Relaxed structures from a DFT study of gaseous SnMe3Br; name: bromotrimethyltin

They can include metastable forms and fragments. An ion may have rearranged or come apart. Learned potentials proposed many of the starting structures.

The neutral form of SnMe3Br (1 Br, 3 C, 9 H and 1 Sn atoms, singlet), relaxed in ωB97X-D3(BJ):
14
pbc="F F F"
Sn 0.252 -0.033 -0.262
C -1.589 0.203 -1.288
H -2.419 0.312 -0.574
H -1.778 -0.674 -1.923
H -1.549 1.097 -1.927
C 0.817 1.681 0.853
H 0.838 2.564 0.198
H 1.819 1.537 1.28
H 0.104 1.863 1.672
C 0.366 -1.832 0.855
H -0.37 -1.826 1.674
H 0.163 -2.692 0.202
H 1.372 -1.945 1.282
Br 1.974 -0.255 -2.043

The cation of SnMe3Br (1 Br, 3 C, 9 H and 1 Sn atoms, charge +1, doublet), relaxed in ωB97X-D3(BJ):
14
pbc="F F F"
Sn 0.164 -0.355 -0.515
C -1.645 0.366 -1.295
H -2.38 0.507 -0.49
H -2.022 -0.381 -2.011
H -1.456 1.311 -1.821
C 0.748 1.614 0.886
H 0.682 2.391 0.117
H 1.747 1.3 1.21
H -0.085 1.508 1.593
C 0.511 -1.851 0.914
H -0.194 -1.752 1.751
H 0.365 -2.825 0.421
H 1.549 -1.776 1.267
Br 2.015 -0.058 -2.028

The anion of SnMe3Br (1 Br, 3 C, 9 H and 1 Sn atoms, charge -1, doublet), relaxed in ωB97X-D3(BJ):
14
pbc="F F F"
Sn 0.615 -0.284 -0.508
C -1.383 0.068 -1.279
H -2.09 0.206 -0.442
H -1.727 -0.779 -1.894
H -1.373 0.971 -1.907
C 0.939 1.446 0.76
H 0.949 2.353 0.137
H 1.903 1.378 1.29
H 0.131 1.521 1.509
C 0.116 -1.783 1.076
H -0.689 -1.365 1.708
H -0.235 -2.728 0.628
H 0.993 -1.996 1.709
Br 1.853 0.993 -2.788
